Relaxed structures from a DFT study of C on Ga's site at the As core of the 30° Shockley partial in GaAs (F-43m)

They can include metastable forms and reference structures, such as a clean host or a free molecule. Learned potentials proposed many of the starting structures, and made any amorphous part.

The defect in the dipole's cell (As288CGa287, charge -3), relaxed in r2SCAN:
576
Lattice="21.4436 -19.6645 0.9696 20.3312 19.6645 -0.8532 0 0 16.0337" pbc="T T T"
As 12.508 9.421 -0.352
Ga 28.711 10.305 -0.338
As 17.194 6.127 -0.181
As 24.156 6.13 -0.155
Ga 26.463 6.954 -0.212
As 19.492 9.393 -0.159
As 26.433 9.404 -0.217
Ga 14.839 10.223 -0.228
Ga 21.809 10.212 -0.153
As 14.86 12.682 -0.198
Ga 17.243 3.67 -0.119
Ga 24.216 3.676 -0.101
Ga 19.512 6.938 -0.149
As 21.809 12.664 -0.112
Ga 17.193 13.489 -0.123
Ga 24.119 13.497 -0.143
As 17.238 15.943 -0.024
As 24.135 15.943 -0.037
Ga 19.565 16.776 0.017
As 12.801 -0.427 0.057
As 10.536 -3.696 0.247
Ga 12.848 -2.874 0.183
Ga 26.858 -2.863 0.236
As 29.296 -6.948 0.408
Ga 10.663 -6.129 0.368
As 31.642 -3.589 0.398
As 8.347 -6.909 0.502
Ga 31.623 -6.074 0.5
Ga 6.105 -2.877 0.718
Ga 34 -2.809 0.869
As 6.221 -0.426 0.96
Ga 3.975 0.439 0.96
As 41.181 -0.427 1.148
Ga 38.909 0.411 1.189
As 4.265 2.884 1.247
As 34.158 -0.366 1.285
Ga 6.645 3.678 1.381
As 6.657 6.14 1.427
Ga 34.49 3.749 1.499
As 34.531 6.19 1.516
Ga 9.002 6.925 1.578
Ga 29.906 7.028 1.643
As 29.88 9.471 1.64
Ga 11.334 10.254 1.627
As 11.438 2.836 1.721
As 32.189 2.995 1.665
As 13.698 6.137 1.732
Ga 13.745 3.676 1.813
Ga 27.679 3.687 1.844
As 27.625 6.143 1.782
Ga 16.02 6.946 1.811
As 16.006 9.405 1.791
As 22.965 9.391 1.845
Ga 18.33 10.215 1.844
Ga 25.275 10.216 1.799
As 25.267 12.662 1.837
As 18.427 2.852 1.906
As 25.382 2.857 1.906
Ga 20.738 3.666 1.917
As 20.681 6.12 1.862
Ga 22.993 6.94 1.852
As 18.344 12.671 1.885
Ga 20.666 13.492 1.906
As 9.411 -0.451 1.954
As 23.217 -0.426 2.04
As 30.038 -0.411 1.951
Ga 18.537 0.398 2.039
Ga 25.515 0.403 2.004
As 20.708 15.946 2.005
Ga 23.031 16.78 1.991
As 16.232 -0.415 2.055
Ga 11.654 0.4 2.058
As 18.73 -16.789 2.217
Ga 21.053 -15.966 2.195
As 18.79 -6.957 2.248
Ga 21.102 -6.148 2.247
As 14.041 -3.685 2.198
As 21.04 -3.694 2.171
Ga 16.347 -2.867 2.156
Ga 23.352 -2.879 2.185
As 21.116 -13.509 2.262
Ga 16.505 -12.669 2.302
Ga 23.447 -12.71 2.278
As 16.506 -10.22 2.308
As 23.46 -10.248 2.296
Ga 18.817 -9.41 2.279
Ga 25.787 -9.437 2.35
As 25.773 -6.975 2.312
Ga 14.127 -6.132 2.289
As 28.051 -3.686 2.285
Ga 9.483 -2.872 2.313
Ga 30.371 -2.824 2.323
Ga 11.858 -9.383 2.402
As 11.817 -6.932 2.379
Ga 28.096 -6.145 2.384
Ga 32.163 0.656 2.374
As 30.458 -10.259 2.501
As 32.795 -6.933 2.544
Ga 7.237 -6.171 2.581
As 7.231 -3.741 2.67
Ga 35.137 -6.15 2.766
As 35.184 -3.692 2.857
Ga 37.54 -2.892 2.961
As 2.861 -0.417 2.983
Ga 7.404 0.389 3.033
Ga 0.571 0.41 3.054
As 37.769 -0.438 3.173
Ga 35.494 0.367 3.257
As 7.774 2.826 3.406
As 35.616 2.857 3.457
Ga 33.378 7.008 3.528
As 10.166 6.067 3.621
As 31.049 6.274 3.65
Ga 10.158 3.573 3.652
Ga 31.082 3.859 3.673
Ga 12.492 6.925 3.711
As 12.497 9.405 3.66
Ga 28.744 10.233 3.686
As 28.841 2.865 3.835
As 17.194 6.124 3.83
Ga 26.466 6.956 3.793
As 19.493 9.392 3.85
As 26.437 9.403 3.789
Ga 14.828 10.219 3.784
As 14.849 12.683 3.815
As 14.933 2.85 3.85
As 21.915 2.849 3.93
Ga 17.25 3.666 3.896
Ga 24.216 3.671 3.906
As 24.161 6.125 3.853
Ga 19.513 6.937 3.861
Ga 21.811 10.212 3.856
As 21.819 12.665 3.896
Ga 17.184 13.488 3.895
Ga 24.136 13.487 3.868
As 19.75 -0.423 4.035
Ga 22.046 0.395 4.029
Ga 28.909 0.383 3.974
As 17.237 15.944 3.995
As 24.167 15.938 3.963
Ga 19.571 16.774 4.029
As 12.739 -0.431 4.135
As 26.625 -0.425 4.052
Ga 15.048 0.397 4.056
As 22.197 -16.789 4.194
Ga 17.582 -15.965 4.237
Ga 24.54 -15.97 4.219
Ga 17.62 -6.141 4.243
As 17.554 -3.69 4.157
As 24.531 -3.704 4.215
Ga 12.916 -2.88 4.228
Ga 19.858 -2.876 4.154
As 17.645 -13.506 4.293
As 24.6 -13.51 4.297
Ga 19.961 -12.691 4.272
As 19.972 -10.234 4.285
Ga 15.346 -9.403 4.314
Ga 22.294 -9.428 4.296
As 15.316 -6.957 4.277
As 22.27 -6.97 4.264
Ga 24.591 -6.161 4.3
Ga 26.846 -2.872 4.252
Ga 26.936 -12.699 4.385
As 13.041 -10.22 4.372
As 26.959 -10.234 4.38
As 29.3 -6.938 4.419
Ga 10.671 -6.117 4.409
As 10.614 -3.651 4.366
As 31.657 -3.584 4.407
Ga 29.293 -9.415 4.479
Ga 31.63 -6.068 4.51
As 8.392 -6.996 4.553
Ga 6.156 -2.918 4.737
Ga 34.039 -2.844 4.869
Ga 32.243 0.658 4.858
As 6.306 -0.466 5
Ga 4.03 0.402 5.011
As 41.16 -0.425 5.152
Ga 38.873 0.411 5.216
As 34.36 -0.427 5.284
As 4.247 2.864 5.257
Ga 6.603 3.671 5.387
As 6.65 6.133 5.435
Ga 34.51 3.76 5.475
As 34.534 6.201 5.517
As 32.224 2.986 5.627
Ga 8.995 6.916 5.592
Ga 11.33 10.251 5.638
As 11.386 2.778 5.734
As 13.679 6.108 5.743
Ga 29.908 7.007 5.688
As 29.898 9.435 5.678
Ga 13.716 3.638 5.82
Ga 27.669 3.688 5.822
As 27.619 6.141 5.791
Ga 16.007 6.931 5.818
As 16 9.392 5.797
Ga 25.278 10.208 5.811
As 30.234 -0.35 5.947
As 18.441 2.854 5.915
As 25.374 2.854 5.916
Ga 20.748 3.669 5.926
As 20.685 6.122 5.87
Ga 22.996 6.939 5.858
As 22.967 9.389 5.854
Ga 18.327 10.207 5.852
As 25.27 12.65 5.854
As 18.348 12.663 5.891
Ga 20.672 13.485 5.914
As 16.307 -0.425 6.027
Ga 18.591 0.402 6.023
Ga 25.477 0.399 6.04
As 20.727 15.938 6.008
Ga 23.052 16.769 6.006
As 23.191 -0.431 6.061
As 18.722 -16.788 6.229
Ga 21.048 -15.967 6.211
As 14.126 -3.714 6.203
As 21.031 -3.697 6.179
Ga 16.408 -2.878 6.16
Ga 23.343 -2.884 6.195
Ga 11.608 0.352 6.203
As 21.112 -13.508 6.274
Ga 16.508 -12.664 6.307
Ga 23.441 -12.697 6.302
As 16.503 -10.216 6.317
As 23.459 -10.237 6.313
Ga 18.815 -9.408 6.289
As 18.784 -6.956 6.257
As 25.779 -6.964 6.328
Ga 14.162 -6.161 6.29
Ga 21.098 -6.151 6.258
As 28.071 -3.664 6.292
Ga 30.396 -2.785 6.323
Ga 11.884 -9.444 6.389
Ga 25.789 -9.429 6.376
As 11.874 -7.013 6.35
Ga 28.105 -6.129 6.395
As 30.455 -10.266 6.51
Ga 9.537 -3.015 6.505
As 32.792 -6.934 6.556
Ga 7.252 -6.216 6.593
As 7.248 -3.795 6.686
Ga 35.133 -6.148 6.787
As 35.183 -3.688 6.893
Ga 37.543 -2.88 6.985
As 2.835 -0.43 6.981
Ga 0.566 0.41 7.038
Ga 7.344 0.385 7.068
As 9.535 -0.648 7.184
As 37.697 -0.417 7.212
Ga 35.405 0.448 7.337
As 7.762 2.813 7.397
As 35.598 2.908 7.476
Ga 33.376 6.993 7.544
As 10.159 6.058 7.631
Ga 10.152 3.563 7.675
Ga 31.083 3.733 7.668
As 31.071 6.183 7.662
Ga 12.485 6.919 7.72
As 12.497 9.399 7.667
Ga 28.738 10.226 7.697
As 28.811 2.885 7.835
As 17.197 6.129 7.837
Ga 26.461 6.948 7.806
As 26.436 9.395 7.803
Ga 14.83 10.211 7.792
As 14.86 12.675 7.821
Ga 28.99 0.441 7.911
As 14.944 2.845 7.854
As 21.918 2.849 7.942
Ga 17.253 3.675 7.898
Ga 24.219 3.674 7.917
As 24.156 6.126 7.864
Ga 19.516 6.941 7.868
As 19.494 9.394 7.859
Ga 21.812 10.213 7.865
As 21.818 12.661 7.907
Ga 17.195 13.487 7.9
Ga 24.133 13.484 7.887
As 26.691 -0.414 8.031
Ga 15.201 0.4 8.034
Ga 22.032 0.395 8.05
As 17.279 15.941 8
As 24.199 15.922 7.967
As 12.963 -0.468 8.092
As 19.739 -0.422 8.057
Ga 19.629 16.767 8.053
As 22.198 -16.793 8.205
Ga 24.542 -15.983 8.243
As 17.563 -3.691 8.186
As 24.534 -3.697 8.224
Ga 12.998 -2.926 8.222
Ga 19.863 -2.875 8.173
Ga 17.585 -15.959 8.254
As 17.642 -13.5 8.305
As 24.6 -13.523 8.308
Ga 19.96 -12.69 8.285
As 19.971 -10.232 8.296
Ga 15.34 -9.412 8.33
Ga 22.293 -9.426 8.313
As 15.315 -6.964 8.303
As 22.271 -6.967 8.276
Ga 24.593 -6.156 8.313
Ga 17.618 -6.143 8.26
As 10.794 -3.92 8.347
Ga 26.852 -2.864 8.254
Ga 26.945 -12.737 8.418
As 26.961 -10.261 8.398
As 13.034 -10.23 8.4
As 29.294 -6.946 8.429
Ga 10.746 -6.314 8.398
As 31.64 -3.587 8.416
Ga 29.289 -9.426 8.49
Ga 31.622 -6.072 8.52
As 8.417 -7.025 8.559
Ga 6.204 -2.964 8.773
Ga 33.999 -2.808 8.886
As 6.189 -0.51 8.979
Ga 3.971 0.382 9.019
As 41.188 -0.43 9.146
Ga 38.913 0.408 9.194
As 34.157 -0.364 9.3
As 4.251 2.835 9.269
Ga 6.639 3.557 9.461
Ga 34.488 3.753 9.52
As 6.662 6.054 9.461
As 34.525 6.195 9.541
Ga 8.988 6.894 9.608
Ga 11.325 10.241 9.644
As 9.553 -0.685 9.742
As 11.413 2.768 9.732
As 32.188 2.998 9.686
As 13.688 6.115 9.746
Ga 29.91 7.005 9.675
As 29.895 9.437 9.686
Ga 13.719 3.649 9.822
As 27.624 6.136 9.801
Ga 16.012 6.939 9.827
As 16.006 9.4 9.808
Ga 25.289 10.242 9.817
As 25.328 12.686 9.849
As 18.441 2.857 9.922
As 25.381 2.855 9.925
Ga 20.747 3.675 9.933
Ga 27.677 3.683 9.863
As 20.69 6.129 9.878
Ga 23 6.952 9.87
As 22.98 9.405 9.862
Ga 18.334 10.217 9.862
As 18.356 12.675 9.904
Ga 20.683 13.499 9.927
As 30.036 -0.41 9.969
Ga 11.731 0.32 10.038
Ga 25.512 0.401 10.025
As 20.803 15.948 10.05
Ga 23.166 16.792 10.033
As 16.313 -0.421 10.075
As 23.214 -0.425 10.062
Ga 18.592 0.405 10.057
As 18.733 -16.792 10.237
Ga 21.056 -15.971 10.225
As 21.037 -3.692 10.195
Ga 9.527 -3.098 10.248
Ga 16.406 -2.875 10.189
Ga 23.348 -2.878 10.205
As 21.115 -13.513 10.285
Ga 16.501 -12.667 10.323
Ga 23.449 -12.719 10.321
As 23.459 -10.254 10.325
As 16.501 -10.218 10.332
Ga 18.811 -9.408 10.3
As 18.785 -6.955 10.271
As 25.77 -6.982 10.338
Ga 14.155 -6.159 10.316
Ga 21.098 -6.146 10.268
As 14.123 -3.712 10.252
As 28.046 -3.687 10.303
Ga 30.367 -2.824 10.34
Ga 11.885 -9.448 10.435
Ga 25.788 -9.449 10.388
As 11.872 -7.023 10.431
Ga 28.091 -6.146 10.404
Ga 32.163 0.657 10.392
As 30.451 -10.282 10.518
Ga 7.299 -6.076 10.544
As 32.792 -6.942 10.559
Ga 35.133 -6.154 10.781
As 7.261 -3.695 10.792
As 35.189 -3.695 10.868
Ga 37.548 -2.895 10.968
As 2.8 -0.421 11.001
Ga 0.529 0.405 11.069
As 37.773 -0.44 11.181
Ga 7.471 -0.054 11.152
Ga 35.497 0.367 11.27
As 7.81 2.571 11.431
As 35.614 2.857 11.475
As 10.163 6.021 11.628
Ga 33.379 7.006 11.566
Ga 10.134 3.505 11.683
Ga 31.082 3.856 11.701
As 31.05 6.27 11.685
Ga 12.479 6.909 11.724
As 12.494 9.393 11.672
Ga 28.736 10.257 11.707
As 17.203 6.134 11.843
Ga 26.466 6.958 11.81
As 26.438 9.404 11.805
Ga 14.824 10.214 11.799
As 14.848 12.679 11.829
As 14.939 2.855 11.858
As 21.916 2.852 11.949
As 28.84 2.864 11.855
Ga 17.252 3.676 11.904
Ga 24.216 3.673 11.923
As 24.162 6.127 11.87
Ga 19.522 6.953 11.874
As 19.513 9.412 11.865
Ga 21.834 10.248 11.869
As 21.868 12.714 11.912
Ga 17.183 13.486 11.907
Ga 24.211 13.547 11.878
Ga 15.103 0.403 12.039
Ga 28.908 0.382 11.994
As 17.24 15.942 12.002
Ga 19.576 16.769 12.03
As 12.831 -0.436 12.103
As 19.754 -0.419 12.074
As 26.624 -0.425 12.072
Ga 22.048 0.398 12.057
As 22.204 -16.8 12.222
As 17.563 -3.688 12.208
As 24.528 -3.702 12.235
Ga 12.918 -2.889 12.231
Ga 19.864 -2.872 12.188
Ga 17.581 -15.967 12.255
Ga 24.569 -16.028 12.269
As 24.61 -13.555 12.327
As 17.642 -13.506 12.312
Ga 19.957 -12.691 12.291
As 19.968 -10.233 12.305
Ga 15.345 -9.402 12.347
Ga 22.289 -9.426 12.317
As 15.318 -6.956 12.322
As 22.267 -6.968 12.284
Ga 24.588 -6.158 12.319
Ga 17.621 -6.139 12.274
As 10.647 -3.739 12.331
Ga 26.844 -2.871 12.271
Ga 26.959 -12.773 12.427
As 26.966 -10.285 12.406
As 13.044 -10.225 12.431
As 29.297 -6.95 12.433
Ga 10.684 -6.166 12.419
As 31.655 -3.589 12.419
Ga 29.288 -9.431 12.495
As 8.377 -6.975 12.55
Ga 31.626 -6.075 12.524
Ga 34.037 -2.848 12.877
Ga 32.247 0.653 12.876
As 3.998 -3.622 12.956
Ga 4.025 0.274 13.021
As 41.143 -0.431 13.175
Ga 38.863 0.407 13.233
As 6.118 -0.924 13.277
As 34.366 -0.431 13.298
As 4.302 2.753 13.284
C 5.662 -2.739 13.433
Ga 6.696 3.483 13.417
Ga 34.51 3.757 13.497
As 6.681 6.008 13.469
As 34.536 6.197 13.547
As 32.226 2.979 13.649
Ga 8.996 6.89 13.594
Ga 11.327 10.243 13.648
As 11.42 2.789 13.744
Ga 29.902 7.029 13.714
As 29.886 9.465 13.704
As 9.296 -0.442 13.758
Ga 13.72 3.656 13.827
Ga 27.67 3.691 13.841
As 13.692 6.122 13.753
As 27.619 6.147 13.809
Ga 16.014 6.94 13.831
As 16.006 9.399 13.811
Ga 25.273 10.199 13.823
As 18.433 2.855 13.93
As 25.375 2.857 13.934
Ga 20.741 3.669 13.942
As 20.683 6.122 13.886
Ga 22.992 6.94 13.873
As 22.962 9.39 13.869
Ga 18.331 10.21 13.865
As 25.252 12.637 13.872
As 18.349 12.663 13.903
Ga 20.67 13.488 13.922
As 30.236 -0.353 13.963
As 20.685 15.934 14.029
Ga 22.992 16.785 14.036
As 16.273 -0.415 14.065
As 23.19 -0.427 14.087
Ga 11.556 0.323 14.068
Ga 18.566 0.402 14.055
Ga 25.477 0.402 14.061
As 18.72 -16.792 14.245
Ga 21.045 -15.969 14.225
As 14.079 -3.69 14.248
As 21.034 -3.693 14.208
Ga 16.374 -2.867 14.195
Ga 23.344 -2.88 14.217
Ga 9.361 -2.812 14.239
As 21.112 -13.511 14.288
Ga 16.508 -12.664 14.328
Ga 23.444 -12.708 14.311
As 16.504 -10.215 14.344
As 23.461 -10.244 14.324
Ga 18.814 -9.407 14.311
As 18.785 -6.955 14.284
As 25.78 -6.969 14.337
Ga 14.141 -6.137 14.321
Ga 21.097 -6.147 14.279
As 28.073 -3.667 14.306
Ga 30.398 -2.788 14.338
Ga 11.87 -9.406 14.437
Ga 25.791 -9.435 14.38
As 11.846 -6.969 14.413
Ga 28.105 -6.133 14.407
As 30.453 -10.285 14.52
Ga 7.171 -6.108 14.529
As 32.789 -6.94 14.568
As 6.989 -3.628 14.551
Ga 35.129 -6.151 14.799
As 35.174 -3.69 14.902
Ga 37.529 -2.881 14.987
As 2.785 -0.425 15.016
Ga 0.533 0.416 15.068
As 37.697 -0.42 15.234
Ga 35.405 0.442 15.355
As 7.904 2.777 15.528
As 35.6 2.901 15.493
As 10.196 6.109 15.641
Ga 33.373 7.005 15.567
Ga 10.214 3.637 15.686
Ga 31.083 3.738 15.685
As 31.07 6.19 15.677
Ga 12.513 6.95 15.731
Ga 8.256 0.3 15.801
Ga 28.995 0.442 15.926
As 14.931 2.852 15.867
As 28.812 2.887 15.852
As 26.696 -0.413 16.047
Ga 15.082 0.397 16.047
As 21.913 2.851 15.959
As 19.719 -0.419 16.084
Ga 22.019 0.397 16.072
As 22.2 -16.79 16.216
Ga 24.561 -16.009 16.223
As 17.544 -3.685 16.209
As 24.541 -3.696 16.238
Ga 19.85 -2.872 16.194
Ga 17.583 -15.962 16.267
As 17.645 -13.504 16.32
As 24.606 -13.538 16.308
Ga 19.961 -12.691 16.297
As 19.975 -10.233 16.311
Ga 22.295 -9.425 16.32
As 15.304 -6.951 16.324
As 22.276 -6.967 16.289
Ga 24.596 -6.154 16.322
Ga 17.61 -6.137 16.281
Ga 26.949 -12.741 16.389
As 26.963 -10.263 16.395
As 13.028 -10.212 16.429
Ga 15.337 -9.4 16.351
Ga 29.291 -9.428 16.496
